Relaxed point defects in FeBGa7As9O36 (C2)

Each is one defect in a periodic cell, named by the atoms that it adds and removes. Nearby atoms may have rearranged, and its site needn't be the most stable one. Unless it was free, the lattice is the bulk crystal's, which may come from another functional.

One O vacancy (As18B2Fe2Ga14O71, net moment 10 μB), relaxed in r2SCAN+U:
107
Lattice="8.6135 0 -0.0007 17.1825 0 -11.2943 17.227 14.9274 -0.0013" pbc="T T T"
Ga 30.07 4.727 -11.291
O 39.847 13.896 -10.908
O 18.61 1.173 -10.778
B 25.544 6.896 -10.787
O 31.391 8.534 -10.761
O 22.824 3.69 -10.678
O 26.774 6.274 -10.661
O 35.721 11.124 -10.664
O 21.183 0.689 -10.105
O 29.429 5.826 -9.981
O 25.288 7.984 -9.982
O 33.767 13.257 -10.024
O 29.645 10.678 -9.863
O 25.372 3.293 -9.845
As 32.288 13.888 -9.574
As 19.719 1.32 -9.533
As 32.42 8.746 -9.475
As 23.872 3.871 -9.372
As 27.976 6.399 -9.412
As 28.183 11.339 -9.39
O 19.967 2.929 -9.056
O 32.825 10.318 -9.06
O 15.414 0.505 -9.005
O 24.066 5.501 -8.987
O 28.251 7.98 -8.966
O 37.022 12.957 -9.007
O 31.646 12.963 -8.314
O 19.08 0.617 -8.144
O 18.786 5.478 -8.134
O 23.223 8.03 -8.075
O 23.241 3.116 -8.01
O 27.519 10.623 -8.008
Ga 32.106 11.315 -7.652
Ga 19.196 3.762 -7.593
Ga 14.823 1.365 -7.512
Ga 23.436 6.326 -7.465
Ga 27.703 8.903 -7.47
Ga 27.775 13.828 -7.535
O 13.203 0.704 -7.011
O 17.573 3.154 -6.994
O 21.828 5.642 -6.973
O 26.108 8.143 -6.996
O 30.533 10.594 -7.049
O 26.15 13.209 -7.001
O 24.581 11.224 -6.168
O 15.921 1.214 -6.058
O 20.255 3.681 -6.09
O 20.241 8.713 -6.072
O 24.546 6.159 -6.023
O 28.82 13.69 -6.034
As 21.521 9.731 -5.657
As 25.847 12.222 -5.661
As 30.121 14.677 -5.654
As 17.199 2.224 -5.637
As 21.505 4.7 -5.606
As 17.228 7.167 -5.644
O 31.425 13.687 -5.28
O 9.862 1.216 -5.21
O 18.543 6.212 -5.242
O 22.749 8.666 -5.187
O 27.134 11.263 -5.172
O 14.185 3.734 -5.132
O 21.208 10.788 -4.395
O 12.605 0.746 -4.324
O 16.844 3.185 -4.299
O 21.207 5.707 -4.293
O 16.893 8.138 -4.309
O 25.49 13.202 -4.335
Ga 10.998 1.426 -3.789
Ga 19.65 6.539 -3.786
Ga 23.916 8.87 -3.805
Ga 23.873 13.828 -3.792
Ga 15.253 3.811 -3.635
Ga 19.611 11.343 -3.649
O 11.187 3.18 -3.317
O 24.136 10.602 -3.313
O 6.727 0.615 -3.168
O 19.787 8.234 -3.238
O 20.031 13.065 -3.065
O 15.675 5.49 -2.981
O 10.429 0.576 -2.281
O 10.382 5.591 -2.326
O 23.275 12.955 -2.307
O 14.463 2.926 -2.219
O 14.87 8.013 -2.226
O 18.893 10.509 -2.228
As 10.533 3.964 -1.978
As 18.763 8.788 -1.889
As 23.46 11.328 -1.943
As 6.103 1.313 -1.771
As 19.386 13.934 -1.774
As 15.038 6.427 -1.746
O 9.033 3.349 -1.52
O 21.974 10.682 -1.541
O 13.543 5.879 -1.263
O 17.887 13.331 -1.332
O 4.639 0.691 -1.196
O 11.543 3.703 -0.646
O 11.349 8.595 -0.599
O 15.898 11.11 -0.643
O 7.227 1.161 -0.536
O 16.153 6.325 -0.436
O 20.415 13.907 -0.413
Fe 8.647 2.248 -0.05
Fe 12.76 9.601 -0.113
Ga 17.249 12.193 -0.066
B 21.54 14.765 -0.01
